Relaxed surfaces of KRbTa2Te2O12 (P312)

Miller indices refer to the conventional cell with roughly a = 5.2 Å, c = 12.7 Å. A slab's termination, or an adsorbate's site, needn't be the most stable one. Unless it was free, the lattice is the bulk crystal's, which may come from another functional.

A (0001) slab (2 K, 24 O, 2 Rb, 4 Ta and 4 Te atoms), relaxed in r2SCAN:
36
Lattice="5.3031 0 0 0 9.1852 0 0 0 28.0582" pbc="T T F"
Rb 0.043 9.131 8.293
O 1.601 2.689 9.909
O 2.113 0.011 10.008
O 4.211 1.745 9.97
O 4.74 4.665 9.971
O 1.571 6.461 10.006
O 4.308 7.406 10.066
Ta 5.296 3.081 10.989
Te 2.631 1.541 11.082
Te 0.017 6.121 11.092
Ta 2.653 7.643 11.188
O 3.644 2.814 12.109
O 0.616 4.615 12.137
O 3.2 0.066 12.214
O 1.057 1.814 12.157
O 3.734 6.331 12.197
O 1.003 7.343 12.245
K 0.024 0.003 14.045
K 2.627 4.596 14.013
O 1.649 2.751 15.813
O 4.755 4.659 15.845
O 2.036 0.023 15.921
O 4.22 1.738 15.861
O 1.595 6.407 15.901
O 4.31 7.407 15.95
Ta 5.301 3.051 16.871
Te 2.634 1.528 16.966
Te 0.02 6.134 16.976
Ta 2.658 7.674 17.069
O 3.647 2.813 17.993
O 3.215 0.072 18.087
O 1.08 1.868 18.052
O 0.539 4.604 18.05
O 3.744 6.338 18.088
O 1.05 7.282 18.149
Rb 2.608 4.538 19.765
